Relaxed crystal structures

CdGa2SnN4 (I-4), relaxed in r2SCAN:
{"group": "I-4", "cell": {"a": 4.758, "c": 9.374}, "sites": [["Ga", "2a", 0, 0, 0], ["Ga", "2c", 0, 0.5, 0.25], ["Cd", "2d", 0, 0.5, 0.75], ["Sn", "2b", 0, 0, 0.5], ["N", "8g", 0.2138, 0.2656, 0.1186]]}

In5Ga3N8 (P-4), relaxed in r2SCAN:
{"group": "P-4", "cell": {"a": 4.821, "c": 9.549}, "sites": [["Ga", "1a", 0, 0, 0], ["Ga", "2g", 0, 0.5, 0.2423], ["In", "1b", 0, 0, 0.5], ["In", "1c", 0.5, 0.5, 0], ["In", "1d", 0.5, 0.5, 0.5], ["In", "2g", 0, 0.5, 0.758], ["N", "4h", 0.2154, 0.2516, 0.1209], ["N", "4h", 0.2335, 0.7303, 0.3632]]}

In2GaN3 (Cm), relaxed in r2SCAN:
{"group": "Cm", "cell": {"a": 5.926, "b": 10.278, "c": 8.52, "beta": 103.23}, "sites": [["Ga", "2a", 0, 0, 0], ["Ga", "2a", 0.782, 0, 0.3299], ["Ga", "2a", 0.5706, 0, 0.6615], ["In", "4b", 0.0117, 0.3373, -0.0051], ["In", "4b", 0.7831, 0.3365, 0.3297], ["In", "4b", 0.5585, 0.337, 0.6658], ["N", "2a", 0.059, 0, 0.2387], ["N", "2a", 0.8437, 0, 0.5667], ["N", "2a", 0.6683, 0, 0.8987], ["N", "4b", 0.1054, 0.3441, 0.2542], ["N", "4b", 0.8831, 0.345, 0.5915], ["N", "4b", 0.6377, 0.3459, 0.9261]]}

ZnInGaON2 (Cc), relaxed in r2SCAN:
{"group": "Cc", "cell": {"a": 9.988, "b": 5.756, "c": 5.367, "beta": 90.21}, "sites": [["In", "4a", 0, 0.172, 0.5], ["Zn", "4a", 0.1742, 0.3246, -0.0072], ["Ga", "4a", 0.8383, 0.3422, 0.0023], ["O", "4a", 0.1847, 0.3333, 0.3827], ["N", "4a", 0.829, 0.3517, 0.3603], ["N", "4a", -0.0008, 0.187, 0.8987]]}

TlGa2N3 (Cmc21), relaxed in r2SCAN:
{"group": "Cmc2_1", "cell": {"a": 10.043, "b": 5.787, "c": 5.408}, "sites": [["Ga", "8b", 0.172, 0.338, 0], ["Tl", "4a", 0, 0.1773, 0.4955], ["N", "8b", 0.1868, 0.3525, 0.3607], ["N", "4a", 0, 0.205, 0.914]]}

In2GaN3 (P61), relaxed in r2SCAN:
{"group": "P6_1", "cell": {"a": 5.937, "c": 16.548}, "sites": [["Ga", "6a", 0.3274, 0.0039, 0], ["In", "6a", 0.0067, 0.342, -0.0043], ["In", "6a", 0.6659, 0.6612, 0.0028], ["N", "6a", 0.3249, 0.0207, 0.1207], ["N", "6a", 0.0238, 0.3376, 0.1253], ["N", "6a", 0.6431, 0.6406, 0.1334]]}

In2GaN3 (Pna21), relaxed in r2SCAN:
{"group": "Pna2_1", "cell": {"a": 5.9, "b": 10.29, "c": 5.55}, "sites": [["Ga", "4a", 0.1736, 0.1703, 0], ["In", "4a", 0.1704, 0.4937, -0.0032], ["In", "4a", 0.1577, 0.8335, -0.0019], ["N", "4a", 0.1769, 0.1659, 0.3508], ["N", "4a", 0.1803, 0.512, 0.386], ["N", "4a", 0.1453, 0.8199, 0.3897]]}
